Relaxed structures from a DFT study of perovskite SrTiO3 with 1 Y for Ti and 1 interstitial H in 4 formula units; lowest arrangement found, stress-free

They can include metastable forms, forms that only their symmetry keeps from distorting, and reference structures, such as a clean host or a free molecule. Many lattices were held, and may come from another functional. Learned potentials proposed many of the starting structures, and made any amorphous part.

A crystal, started in the perovskite structure (1 H, 12 O, 4 Sr, 3 Ti and 1 Y atoms), loosely relaxed in PBEsol with the lattice free:
21
Lattice="4.046 3.9196 -0.0186 4.0302 -3.9038 -0.0061 0.0247 0.0126 -8.1481" pbc="T T T"
O 3.992 -2.344 -6.26
H 3.821 -1.332 -6.249
O 2.77 -0.193 -6.169
O 5.6 0.154 -6.121
Y 2.192 1.914 -6.101
O 4.237 2.635 -5.998
Ti 5.929 1.962 -5.93
O 2.112 -1.944 -4.068
Sr 4.064 -3.812 -3.861
O 5.863 -1.983 -3.948
Sr 4.126 -0.066 -3.892
O 4.023 1.861 -2.198
O 6.139 0.015 -2.089
Ti 2.169 1.96 -2.051
O 1.892 -0.006 -2.035
Ti 2.097 -1.92 -1.909
O 3.967 -1.856 -1.919
Sr 4.178 0.036 -0.17
Sr 0.064 0.01 -0.116
O 2.154 1.977 -0.149
O 5.871 1.954 -0.115

A crystal, started in the perovskite structure (1 H, 12 O, 4 Sr, 3 Ti and 1 Y atoms), loosely relaxed in PBEsol with the lattice free:
21
Lattice="3.9068 4.0548 -0.0158 3.8906 -4.0386 0.0031 0.0127 0.0189 -8.1648" pbc="T T T"
O 3.986 1.706 -6.555
O 6.42 0.236 -6.278
Y 5.725 -1.837 -6.216
H 2.517 -0.191 -6.168
O 1.5 0.003 -6.169
O 3.628 -1.213 -6.096
Ti 5.76 1.914 -6.075
O 5.584 1.96 -4.229
O 5.96 -1.844 -4.045
Sr 3.858 3.997 -3.982
Sr 3.851 0.051 -3.921
O 3.818 -1.978 -2.378
O 1.914 0.071 -2.209
O 5.775 0.097 -2.089
Ti 1.894 1.96 -2.141
Ti 5.838 1.958 -2.027
O 3.854 2.1 -2
O 5.548 -1.961 -0.259
Sr 3.848 -0.013 -0.264
O 2.08 -1.896 -0.212
Sr 3.928 3.931 -0.18

A crystal, started in the perovskite structure (1 H, 12 O, 4 Sr, 3 Ti and 1 Y atoms), relaxed in PBEsol with the lattice free:
21
Lattice="3.9562 3.8763 0.0068 3.9888 -3.9091 0.0074 -0.0141 0.0007 -8.2842" pbc="T T T"
Ti 5.892 1.808 -6.438
O 1.442 -0.251 -6.265
O 4.11 1.139 -6.31
H 3.911 -0.346 -6.225
Y 2.047 1.868 -6.236
O 3.878 -1.377 -6.136
O 6.602 0.083 -6.125
Sr 0.081 -0.04 -4.087
O 2.067 1.801 -4.003
O 5.844 1.905 -4.016
Sr 4.031 -0.033 -3.899
O 3.963 -2.097 -2.151
Ti 2.065 -2.001 -2.217
O 5.863 -0.078 -2.109
Ti 2.07 1.897 -2.078
O 2.086 -0.08 -2
O 3.97 1.949 -1.976
Sr 4.03 -0.101 -0.324
Sr 0.05 -0.019 -0.163
O 5.863 -1.971 -0.145
O 6.038 1.781 0.002

A crystal, started in the perovskite structure (1 H, 12 O, 4 Sr, 3 Ti and 1 Y atoms), relaxed in r2SCAN+rVV10 with the lattice free:
21
Lattice="3.9678 3.8884 0.0075 3.9937 -3.9144 0.0057 -0.0131 -0.0019 -8.3017" pbc="T T T"
Ti 5.895 1.814 -6.446
O 1.462 -0.251 -6.255
O 4.127 1.157 -6.285
O 3.886 -1.395 -6.184
H 3.906 -0.392 -6.24
O 6.62 0.09 -6.168
Y 2.061 1.873 -6.247
Sr 0.07 -0.037 -4.093
O 2.037 1.843 -4.009
O 5.909 1.894 -4.024
Sr 4.039 -0.042 -3.91
Ti 2.064 -2.004 -2.22
O 3.971 -2.087 -2.118
O 5.888 -0.07 -2.095
Ti 2.068 1.904 -2.085
O 2.085 -0.075 -2.03
O 3.982 1.951 -2.022
Sr 4.027 -0.084 -0.319
O 5.923 -1.99 -0.151
Sr 0.048 -0.024 -0.164
O 6.01 1.814 0.003

A crystal, started in the perovskite structure (1 H, 12 O, 4 Sr, 3 Ti and 1 Y atoms), relaxed in LDA with the lattice free:
21
Lattice="3.9011 3.8399 0.0084 3.9413 -3.8807 0.0082 -0.0165 -0.0001 -8.1972" pbc="T T T"
Ti 5.827 1.793 -6.352
O 1.401 -0.252 -6.195
H 3.875 -0.297 -6.159
O 4.052 1.109 -6.229
Y 2.006 1.849 -6.167
O 3.825 -1.349 -6.081
O 6.523 0.072 -6.065
Sr 0.063 -0.05 -4.035
O 2.04 1.784 -3.963
O 5.786 1.879 -3.992
Sr 3.961 -0.047 -3.856
Ti 2.02 -1.993 -2.188
O 3.929 -2.09 -2.118
O 5.796 -0.085 -2.087
Ti 2.015 1.87 -2.057
O 2.071 -0.084 -1.985
O 3.931 1.927 -1.964
Sr 3.972 -0.106 -0.314
Sr 0.037 -0.031 -0.161
O 5.807 -1.963 -0.141
O 5.958 1.765 -0.001
